Relaxed structures: P-6m2 LiPd(0001) on P3121 GaPO4(10-10)

8 cells of LiPd(0001) on 1 of GaPO4(10-10), with [10-10] along [1-210]; the film is strained by +1.3% and −0.1% in the plane and −0.2% along its normal. The learned potential PET-MAD placed the film on the substrate, for up to three pairs of terminations. DFT then relaxed up to 6 Å on each side of the interface, with the rest of the substrate held and the rest of the film rigid, and the same atoms of each slab alone.

The interface (15 Ga, 24 Li, 60 O, 15 P and 24 Pd atoms), relaxed in r2SCAN+rVV10:
138
Lattice="4.8423 0 0 0 11.0317 0 0 0 48" pbc="T T F"
O 4.493 2.232 6.674
O 2.364 1.399 7.809
P 3.863 1.833 7.918
O 4.492 0.606 8.707
Ga 1.389 0.32 8.791
O 3.915 2.981 9.027
O 3.604 8.827 8.991
O 1.82 10.299 10.14
P 2.81 9.055 10.194
O 1.912 7.865 10.62
Ga 3.429 2.827 10.704
O 1.737 2.086 10.867
O 3.676 9.445 11.479
O 3.671 4.29 11.684
O 4.412 1.424 11.898
O 4.296 6.685 12.005
Ga 1.127 7.382 12.146
P 1.09 1.75 12.223
P 3.524 5.516 12.597
Ga 3.424 10.819 12.572
O 2.058 5.906 12.78
O 1.767 0.549 12.869
O 1.188 2.978 13.113
O 1.146 8.8 13.331
O 4.077 5.123 13.979
O 4.194 10.399 14.17
Ga 0.229 3.677 14.503
P 0.236 9.193 14.503
O 4.194 7.987 14.836
O 4.077 2.231 15.027
O 1.139 9.586 15.675
O 1.246 4.31 15.871
O 2.047 1.446 16.199
O 1.823 6.722 16.205
P 3.514 1.839 16.395
Ga 3.517 7.354 16.401
Ga 1.096 0 16.798
P 1.093 5.516 16.804
O 4.245 0.633 16.995
O 4.468 5.908 17
O 3.668 3.044 17.328
O 3.561 8.8 17.524
O 1.656 5.123 18.172
O 1.773 10.399 18.363
Ga 2.65 3.677 18.696
P 2.657 9.193 18.696
O 1.773 7.987 19.03
O 1.656 2.231 19.22
O 3.561 9.586 19.869
O 3.668 4.31 20.065
O 4.468 1.446 20.393
O 4.245 6.722 20.398
P 1.093 1.839 20.589
Ga 1.096 7.354 20.595
Ga 3.517 0 20.992
P 3.514 5.516 20.997
O 1.823 0.633 21.188
O 2.047 5.908 21.194
O 1.246 3.044 21.521
O 1.139 8.8 21.718
O 4.077 5.123 22.366
O 4.194 10.399 22.557
Ga 0.229 3.677 22.89
P 0.236 9.193 22.89
O 4.194 7.987 23.223
O 4.077 2.231 23.414
O 1.144 9.585 24.069
O 1.276 4.341 24.203
O 1.72 6.785 24.514
O 2.089 1.453 24.64
P 3.563 1.835 24.814
Ga 3.434 7.406 24.757
P 1.099 5.535 25.134
Ga 1.171 11.009 25.233
O 4.317 0.626 25.377
O 4.393 5.825 25.385
O 3.741 3.008 25.783
O 3.536 8.769 25.912
O 1.704 5.17 26.48
Ga 3.437 4.549 26.703
O 1.966 10.532 26.799
P 2.685 9.195 27.141
O 1.635 8.138 27.45
O 4.505 6.508 28.28
O 3.676 9.448 28.28
O 3.49 4.265 28.486
Ga 0.454 8.173 28.999
P 4.054 5.466 29.313
Li 3.73 10.961 29.301
O 0.312 4.913 30.228
O 3.008 6.062 30.27
Li 1.137 3.513 31.177
Li 1.397 6.117 31.245
Li 3.563 7.596 31.361
Li 1.031 9.058 31.448
Li 1.298 0.617 31.548
Li 3.668 1.856 31.559
Li 3.795 4.944 31.675
Pd 0.425 2.089 33.439
Pd 2.824 3.441 33.419
Pd 0.4 7.568 33.409
Pd 2.813 8.977 33.394
Pd 2.82 0.667 33.52
Pd 2.813 6.227 33.549
Pd 0.354 10.35 33.476
Pd 0.451 4.831 33.56
Li 1.235 0.682 35.549
Li 3.667 2.062 35.541
Li 3.663 7.608 35.53
Li 1.255 8.975 35.501
Li 1.249 3.437 35.556
Li 3.657 4.825 35.553
Li 1.227 6.22 35.573
Li 3.655 10.342 35.56
Pd 2.83 0.693 37.575
Pd 0.409 2.072 37.575
Pd 2.83 3.451 37.575
Pd 0.409 4.83 37.575
Pd 2.83 6.209 37.575
Pd 0.409 7.588 37.575
Pd 2.83 8.967 37.575
Pd 0.409 10.345 37.575
Li 1.224 0.687 39.655
Li 3.646 2.066 39.655
Li 1.224 3.445 39.655
Li 3.646 4.824 39.655
Li 1.224 6.203 39.655
Li 3.646 7.582 39.655
Li 1.224 8.961 39.655
Li 3.646 10.34 39.655
Pd 2.827 0.69 41.626
Pd 0.405 2.069 41.626
Pd 2.827 3.448 41.626
Pd 0.405 4.827 41.626
Pd 2.827 6.206 41.626
Pd 0.405 7.585 41.626
Pd 2.827 8.964 41.626
Pd 0.405 10.343 41.626

The strained slab of P-6m2 LiPd(0001) alone (24 Li and 24 Pd atoms), relaxed in r2SCAN+rVV10:
48
Lattice="4.8423 0 0 0 11.0317 0 0 0 23.04" pbc="T T F"
Li 1.265 0.669 6.406
Li 3.686 2.048 6.406
Li 1.265 3.427 6.406
Li 3.686 4.806 6.405
Li 1.265 6.185 6.404
Li 3.686 7.564 6.405
Li 1.265 8.943 6.406
Li 3.686 10.322 6.406
Pd 2.849 0.669 8.358
Pd 0.428 2.048 8.358
Pd 2.849 3.427 8.358
Pd 0.428 4.806 8.358
Pd 2.849 6.185 8.358
Pd 0.428 7.564 8.358
Pd 2.849 8.943 8.358
Pd 0.428 10.322 8.359
Li 1.262 0.668 10.459
Li 3.684 2.047 10.459
Li 1.262 3.426 10.459
Li 3.684 4.805 10.459
Li 1.263 6.184 10.459
Li 3.684 7.563 10.459
Li 1.262 8.942 10.459
Li 3.684 10.321 10.459
Pd 2.854 0.668 12.477
Pd 0.433 2.047 12.477
Pd 2.854 3.425 12.477
Pd 0.433 4.804 12.477
Pd 2.854 6.184 12.477
Pd 0.433 7.562 12.477
Pd 2.854 8.941 12.477
Pd 0.433 10.32 12.477
Li 1.248 0.662 14.557
Li 3.669 2.041 14.557
Li 1.248 3.42 14.557
Li 3.669 4.799 14.557
Li 1.248 6.178 14.557
Li 3.669 7.557 14.557
Li 1.248 8.936 14.557
Li 3.669 10.315 14.557
Pd 2.85 0.665 16.528
Pd 0.429 2.044 16.528
Pd 2.85 3.423 16.528
Pd 0.429 4.802 16.528
Pd 2.85 6.181 16.528
Pd 0.429 7.56 16.528
Pd 2.85 8.939 16.528
Pd 0.429 10.318 16.528
